Relaxed point defects in CaBeZnAs2 (P2/m)

Each is one defect in a periodic cell, named by the atoms that it adds and removes. Nearby atoms may have rearranged, and its site needn't be the most stable one. Unless it was free, the lattice is the bulk crystal's, which may come from another functional.

One As vacancy (As19Be10Ca10Zn10, charge +3), loosely relaxed in r2SCAN+rVV10:
49
Lattice="-6.9529 0 -6.9027 -6.9253 4.0037 6.8267 -0.0138 8.0074 -6.8647" pbc="T T T"
Be -4.664 8.024 -9.478
Zn -8.062 6.038 -9.4
As -2.419 8 -8.856
As -9.37 8.001 -8.835
As -5.698 6.02 -8.725
Ca -10.387 10.018 -6.97
Ca -6.95 4.055 -6.884
Ca -3.483 6.006 -6.891
Ca -6.962 7.987 -6.913
As -8.177 2.026 -5.126
As -8.209 6.016 -5.095
As -1.258 6.031 -5.07
As -11.468 8.063 -5.071
As -8.182 9.991 -5.093
As -4.547 4.011 -5.024
As -4.539 8.016 -5.012
Zn -5.818 2.006 -4.358
Be -9.234 4.012 -4.36
Zn -5.838 6.046 -4.379
Zn -12.787 10.014 -4.38
Zn -5.805 9.997 -4.364
Be -9.256 7.963 -4.334
Be -2.353 8.071 -4.304
Be -9.553 11.482 -4.17
Be -2.62 4.543 -4.128
Be -11.531 3.943 -2.651
Zn -8.091 1.992 -2.599
Be -4.666 3.971 -2.597
Zn -8.086 6.002 -2.574
Be -4.603 7.988 -2.623
Be -11.538 8.08 -2.641
Zn -8.029 9.967 -2.558
Zn -1.153 1.996 -2.417
As -2.415 3.983 -1.991
As -5.704 1.969 -1.87
As -9.347 4.002 -1.94
As -12.681 6.004 -1.944
As -9.35 7.997 -1.922
As -5.672 10.006 -1.866
As -5.72 5.984 -1.842
Ca -6.893 3.915 -0.127
Ca -10.458 6.007 -0.111
Ca -6.879 8.083 -0.128
Ca -3.478 1.962 -0.033
Ca -3.47 6.02 -0.048
Ca -6.934 11.989 -0.035
As -11.467 4.014 1.785
As -4.508 3.972 1.815
Zn -5.32 6.012 2.624

One As vacancy (As19Be10Ca10Zn10, charge -3), loosely relaxed in r2SCAN+rVV10:
49
Lattice="-6.9529 0 -6.9027 -6.9253 4.0037 6.8267 -0.0138 8.0074 -6.8647" pbc="T T T"
Zn -5.834 6.374 -11.242
Be -4.602 7.913 -9.498
Zn -8.122 6.023 -9.381
As -9.405 8.068 -8.772
As -2.434 8 -8.675
As -5.769 5.952 -8.614
Ca -10.462 6.086 -6.906
Ca -6.978 8.058 -6.918
Ca -6.947 0.047 -6.845
Ca -6.955 3.945 -6.808
Ca -3.536 6.018 -6.816
Ca -10.537 10.246 -6.822
As -8.265 2.004 -5.111
As -8.226 6.05 -5.08
As -8.255 10.112 -5.072
As -4.581 3.901 -4.973
As -1.33 6.065 -4.99
As -4.619 8.033 -4.966
As -11.5 8.181 -4.995
Be -9.311 3.959 -4.384
Zn -5.801 5.938 -4.41
Be -9.302 8.093 -4.352
Zn -5.871 10.064 -4.398
Be -2.42 4.112 -4.327
Be -2.409 8.097 -4.322
Zn -7.981 1.994 -2.683
Be -4.642 3.864 -2.669
Be -11.56 4.032 -2.629
Zn -8.099 6.028 -2.555
Be -11.622 8.043 -2.608
Be -4.627 8.015 -2.593
Zn -1.165 2.01 -2.509
Zn -8.092 10.052 -2.538
As -9.345 3.988 -1.991
As -5.688 1.93 -1.906
As -2.462 4.006 -1.875
As -12.648 6.006 -1.904
As -5.716 6.009 -1.85
As -9.384 8.035 -1.944
As -5.71 10.017 -1.876
Ca -6.945 3.996 -0.078
Ca -10.376 6.021 -0.075
Ca -3.549 2.012 0
Ca -6.94 8.087 0.009
As -8.135 6.101 1.78
As -4.571 4.073 1.874
Zn -11.47 4.26 1.851
Zn -5.786 6.137 2.47
Be -9.331 4.23 2.591

One As vacancy (As19Be10Ca10Zn10, charge +1), relaxed in r2SCAN+rVV10:
49
Lattice="-6.9529 0 -6.9027 -6.9253 4.0037 6.8267 -0.0138 8.0074 -6.8647" pbc="T T T"
Be -4.632 8.015 -9.467
Zn -8.078 6.023 -9.408
As -9.37 7.999 -8.797
As -2.386 8.095 -8.847
As -5.693 5.999 -8.733
Ca -6.947 3.987 -6.934
Ca -10.406 5.993 -6.912
Ca -3.47 6.027 -6.906
Ca -6.937 7.978 -6.895
Ca -10.42 9.998 -6.908
As -8.179 2.04 -5.069
As -8.173 5.983 -5.069
As -1.243 6.056 -5.061
As -8.182 9.952 -5.061
As -4.5 4.003 -5.015
As -11.471 7.972 -5.019
As -4.516 8.013 -4.998
Zn -5.787 6.01 -4.363
Zn -12.734 9.994 -4.417
Zn -5.782 10.011 -4.361
Zn -5.804 2.026 -4.331
Be -9.256 4.016 -4.321
Be -9.247 7.944 -4.313
Be -2.33 8.059 -4.275
Be -2.462 4.347 -4.17
Be -11.55 4.039 -2.637
Be -4.61 3.996 -2.598
Be -11.54 7.964 -2.643
Be -4.614 7.999 -2.584
Zn -8.084 2.002 -2.536
Zn -8.069 5.995 -2.53
Zn -8.058 10.009 -2.525
As -2.371 3.929 -1.983
As -9.353 4.001 -1.901
As -12.681 6.004 -1.943
As -9.336 7.998 -1.905
As -5.702 1.997 -1.826
As -5.694 5.988 -1.828
As -5.683 10.005 -1.839
Ca -10.447 6.007 -0.094
Ca -0.006 0.047 -0.034
Ca -3.454 2.016 -0.012
Ca -6.925 3.979 -0.014
Ca -6.904 8.031 -0.028
As -11.461 4.033 1.813
As -4.541 4.037 1.881
Zn -5.929 6.015 2.433
Be -9.437 3.627 2.682
Zn -8.104 6.023 3.613

One As vacancy (As19Be10Ca10Zn10, charge -1), relaxed in r2SCAN+rVV10:
49
Lattice="-6.9529 0 -6.9027 -6.9253 4.0037 6.8267 -0.0138 8.0074 -6.8647" pbc="T T T"
Zn -5.848 6.35 -11.067
Zn -8.21 6.023 -9.392
Be -4.957 7.844 -9.223
As -2.647 8.009 -9.026
As -9.434 8.069 -8.773
As -5.875 5.896 -8.546
Ca -10.452 6.082 -6.903
Ca -7.014 8.048 -6.88
Ca -10.442 10.158 -6.879
Ca -6.993 3.917 -6.76
Ca -3.531 5.998 -6.817
As -8.26 1.986 -5.122
As -8.222 6.05 -5.063
As -8.157 10.093 -5.11
As -4.549 3.927 -4.995
As -1.261 6.094 -5.022
As -4.587 8.04 -4.976
As -11.478 8.227 -4.961
Be -9.295 3.973 -4.38
Zn -5.795 5.959 -4.403
Zn -5.795 10.071 -4.388
Be -2.383 4.115 -4.329
Be -9.285 8.091 -4.323
Be -2.394 8.105 -4.329
Zn -8.046 1.998 -2.67
Be -4.654 3.872 -2.701
Zn -1.198 2.029 -2.562
Be -11.575 4.046 -2.638
Be -11.62 8.036 -2.595
Be -4.647 8.014 -2.599
Zn -8.142 10.051 -2.581
Zn -8.103 6.035 -2.549
As -9.369 4.007 -1.971
As -5.747 1.929 -1.927
As -2.491 4.002 -1.906
As -12.681 5.993 -1.866
As -5.719 6.018 -1.865
As -9.392 8.04 -1.925
As -5.745 10.073 -1.839
Ca -6.903 4.008 -0.115
Ca -10.359 6.04 -0.054
Ca -0.122 0.06 -0.014
Ca -3.557 2.028 -0.032
Ca -6.909 8.104 -0.037
As -8.03 6.143 1.735
As -4.535 4.077 1.867
Zn -11.261 4.227 2.237
Be -8.99 4.191 2.301
Zn -5.701 6.142 2.493

One Zn vacancy (As20Be10Ca10Zn9, charge -2), relaxed in r2SCAN+rVV10:
49
Lattice="-6.9529 0 -6.9027 -6.9253 4.0037 6.8267 -0.0138 8.0074 -6.8647" pbc="T T T"
Be -4.659 8.094 -9.532
Zn -8.101 6.004 -9.407
As -9.369 8.031 -8.807
As -2.45 7.996 -8.759
As -5.713 5.993 -8.711
Ca -6.944 8.035 -6.931
Ca -10.408 10.047 -6.886
Ca -6.925 0.066 -6.821
Ca -6.928 3.951 -6.832
Ca -3.478 5.99 -6.831
As -8.234 2.016 -5.116
As -8.189 6.001 -5.084
As -8.179 9.999 -5.071
As -4.536 3.949 -4.994
As -1.216 6.041 -5.039
As -11.458 8.008 -5.037
As -4.556 8.007 -4.981
Be -9.294 3.94 -4.38
Zn -5.773 5.949 -4.41
Zn -5.807 10.011 -4.384
Zn -12.678 10.075 -4.433
Be -2.371 4.057 -4.336
Be -9.264 7.993 -4.339
Be -2.346 8.089 -4.339
Zn -7.97 2.002 -2.684
Be -4.646 3.894 -2.679
Be -11.541 4.014 -2.641
Zn -8.091 5.995 -2.553
Be -11.566 8.013 -2.631
Be -4.611 7.994 -2.595
Zn -1.161 1.992 -2.514
Zn -8.081 10.026 -2.534
As -9.352 3.978 -1.951
As -2.434 3.992 -1.912
As -12.643 6.002 -1.906
As -5.706 5.992 -1.856
As -9.366 8.003 -1.935
As -5.697 1.989 -1.846
As -5.698 10.016 -1.839
Ca -6.934 3.967 -0.068
Ca -3.498 1.997 -0.019
Ca -10.426 5.995 -0.029
Ca -3.456 6.002 -0.041
Ca -6.937 8.014 -0.033
As -11.465 4.087 1.841
As -8.171 6.015 1.771
As -4.54 4.021 1.865
Be -9.308 3.974 2.499
Zn -5.81 6.012 2.467

One interstitial Ca atom (As20Be10Ca11Zn10, charge +2), relaxed in r2SCAN+rVV10:
51
Lattice="-6.9529 0 -6.9027 -6.9253 4.0037 6.8267 -0.0138 8.0074 -6.8647" pbc="T T T"
Zn -8.088 6.058 -9.48
Be -4.727 7.797 -9.417
As -2.397 7.941 -8.82
As -9.388 7.998 -8.842
As -5.742 5.923 -8.718
Ca -10.418 9.988 -6.974
Ca -6.969 4.005 -6.897
Ca -10.426 6.024 -6.93
Ca -3.478 6 -6.911
Ca -6.973 7.966 -6.934
As -8.295 1.998 -5.169
As -8.157 9.945 -5.155
As -8.204 5.997 -5.106
As -1.221 6.081 -5.104
As -11.45 8.015 -5.064
As -4.566 4.056 -5.011
As -4.544 8.001 -5.045
Zn -6.028 1.995 -4.531
Be -9.296 4.018 -4.367
Be -2.239 4.218 -4.397
Zn -5.855 6.062 -4.375
Be -9.269 7.982 -4.355
Zn -12.752 9.953 -4.416
Zn -5.786 10.014 -4.411
Be -2.373 8.017 -4.325
Ca -3.474 1.997 -3.488
Be -11.535 3.981 -2.675
Be -11.515 7.993 -2.679
Be -4.616 8.022 -2.65
Zn -8.164 1.995 -2.631
Be -4.718 4.204 -2.551
Zn -8.104 6.001 -2.589
Zn -8.027 9.941 -2.634
Zn -0.93 2.003 -2.423
As -9.359 3.993 -1.965
As -9.343 8.009 -1.959
As -5.786 1.977 -1.916
As -2.397 4.036 -1.939
As -12.534 6.004 -1.872
As -5.733 6.062 -1.85
As -5.684 10.006 -1.896
Ca -6.939 4.002 -0.068
Ca -10.332 6.011 -0.115
Ca -6.914 8.044 -0.066
Ca -3.542 1.988 -0.024
As -11.481 3.967 1.801
As -4.519 4.012 1.827
As -8.087 6.021 1.779
Be -9.157 3.786 2.425
Zn -5.714 6.012 2.493
Ca -6.902 3.988 6.762

As in place of one Be atom (As21Be9Ca10Zn10, charge +1), loosely relaxed in r2SCAN+rVV10:
50
Lattice="-6.9529 0 -6.9027 -6.9253 4.0037 6.8267 -0.0138 8.0074 -6.8647" pbc="T T T"
Zn -8.115 6.005 -9.438
Be -4.718 7.993 -9.397
As -9.375 7.996 -8.82
As -5.723 5.964 -8.738
As -2.457 7.993 -8.674
Ca -6.935 7.922 -6.965
Ca -10.413 9.978 -6.957
Ca -6.964 3.989 -6.892
Ca -3.5 5.953 -6.885
As -8.213 2.005 -5.081
As -8.197 5.972 -5.091
As -1.27 6.041 -5.072
As -11.437 8.023 -5.054
As -8.097 9.8 -5.128
As -4.529 4.005 -4.999
As -4.519 7.994 -5.022
Zn -5.816 6.004 -4.394
Zn -12.793 9.936 -4.417
Zn -5.748 9.996 -4.374
Zn -5.861 2.077 -4.344
Be -9.276 3.99 -4.333
Be -2.352 4.103 -4.278
Be -9.267 7.921 -4.325
Be -2.329 8.013 -4.313
Be -11.541 7.999 -2.658
Be -11.548 4.015 -2.636
Be -4.616 4.002 -2.607
Zn -8.067 5.984 -2.57
Be -4.608 7.99 -2.633
Zn -8.1 1.998 -2.548
Zn -1.122 2.045 -2.496
Zn -8.057 9.955 -2.538
As -9.36 4.001 -1.92
As -2.431 4.006 -1.9
As -12.63 6.005 -1.884
As -5.694 5.996 -1.868
As -9.353 7.978 -1.948
As -5.68 10.024 -1.869
As -5.717 1.992 -1.843
Ca -6.914 4.021 -0.056
Ca -10.403 6.032 -0.068
Ca -6.894 8.073 -0.116
Ca -0.058 0.015 -0.027
Ca -3.49 2.029 -0.001
Ca -3.469 6.01 -0.026
As -8.068 6.232 1.746
As -11.632 4.006 1.787
As -4.521 4.016 1.871
As -9.253 4.005 2.437
Zn -5.726 6.031 2.507

As in place of one Zn atom (As21Be10Ca10Zn9, charge +3), loosely relaxed in r2SCAN+rVV10:
50
Lattice="-6.9529 0 -6.9027 -6.9253 4.0037 6.8267 -0.0138 8.0074 -6.8647" pbc="T T T"
Zn -8.101 6.018 -9.423
Be -4.578 7.877 -9.41
As -9.403 7.977 -8.804
As -2.411 7.987 -8.792
As -5.729 5.988 -8.723
Ca -6.969 4.048 -6.954
Ca -3.475 6.015 -6.971
Ca -10.448 9.988 -6.974
Ca -10.434 6.024 -6.895
Ca -6.979 7.987 -6.906
As -8.172 6.034 -5.098
As -8.207 10.047 -5.134
As -8.133 1.979 -5.045
As -4.496 4.042 -4.952
As -1.335 5.955 -5.049
As -4.489 8.028 -5.048
As -11.472 8.05 -5.029
As -5.786 2.025 -4.446
Zn -5.834 6.07 -4.358
Zn -12.858 9.946 -4.389
Zn -5.809 10.019 -4.404
Be -9.264 4.113 -4.286
Be -9.268 8.047 -4.344
Be -2.257 3.915 -4.221
Be -2.341 7.872 -4.235
Be -11.586 3.982 -2.639
Zn -8.079 6.019 -2.57
Be -11.554 7.982 -2.638
Be -4.644 8.023 -2.61
Zn -8.067 9.974 -2.607
Zn -8.225 2 -2.458
Zn -1.126 2.007 -2.519
Be -4.544 4.148 -2.526
As -5.709 2.002 -2.037
As -9.354 8.002 -1.964
As -9.379 4.028 -1.941
As -2.392 4.013 -1.873
As -12.643 5.983 -1.862
As -5.699 6.033 -1.858
As -5.705 9.989 -1.886
Ca -3.459 1.999 -0.086
Ca -10.354 6.031 -0.102
Ca -6.937 8.015 -0.051
Ca -6.971 11.924 -0.124
Ca -6.944 4.05 -0.045
As -4.473 3.995 1.846
As -8.149 6.008 1.786
As -11.501 3.995 1.863
Zn -5.756 6.007 2.506
Be -9.175 4.051 2.555
